Relaxed crystal structures

Y3Ni7Ge4 (C2/m), relaxed in r2SCAN:
{"group": "C2/m", "cell": {"a": 14.943, "b": 3.987, "c": 8.794, "beta": 125.99}, "sites": [["Y", "2a", 0, 0, 0], ["Y", "4i", 0.3193, 0, 0.3107], ["Ni", "2c", 0, 0, 0.5], ["Ni", "4i", 0.128, 0, 0.8577], ["Ni", "4i", 0.315, 0, 0.6683], ["Ni", "4i", 0.4989, 0, 0.7181], ["Ge", "4i", 0.119, 0, 0.3995], ["Ge", "4i", 0.3318, 0, 0.9675]]}

Y3Ni7Ge4 (Immm), relaxed in r2SCAN:
{"group": "Immm", "cell": {"a": 4.049, "b": 8.97, "c": 11.751}, "sites": [["Y", "2a", 0, 0, 0], ["Y", "4i", 0, 0, 0.3255], ["Ni", "2d", 0.5, 0, 0.5], ["Ni", "4h", 0, 0.2152, 0.5], ["Ni", "8l", 0, 0.2743, 0.1219], ["Ge", "8l", 0, 0.3488, 0.3254]]}

Mg4Ni5Sb4 (R3m), relaxed in r2SCAN:
{"group": "R3m", "cell": {"a": 4.289, "c": 41.778}, "sites": [["Mg", "3a", 0, 0, 0], ["Mg", "3a", 0, 0, 0.2446], ["Mg", "3a", 0, 0, 0.497], ["Mg", "3a", 0, 0, 0.7477], ["Ni", "3a", 0, 0, 0.0605], ["Ni", "3a", 0, 0, 0.3087], ["Ni", "3a", 0, 0, 0.5614], ["Ni", "3a", 0, 0, 0.8101], ["Ni", "3a", 0, 0, 0.935], ["Sb", "3a", 0, 0, 0.1227], ["Sb", "3a", 0, 0, 0.373], ["Sb", "3a", 0, 0, 0.6233], ["Sb", "3a", 0, 0, 0.8714]]}

CaZrNi2As2 (P63/mmc), relaxed in r2SCAN:
{"group": "P6_3/mmc", "cell": {"a": 3.962, "c": 15.479}, "sites": [["Ca", "2b", 0, 0, 0.25], ["Zr", "2a", 0, 0, 0], ["Ni", "4f", "1/3", "2/3", 0.1067], ["As", "4f", "1/3", "2/3", 0.6164]]}

CaZrNi2As2 (P-3m1), relaxed in r2SCAN:
{"group": "P-3m1", "cell": {"a": 3.967, "c": 7.708}, "sites": [["Zr", "1a", 0, 0, 0], ["Ca", "1b", 0, 0, 0.5], ["Ni", "2d", "1/3", "2/3", 0.2087], ["As", "2d", "1/3", "2/3", 0.7636]]}
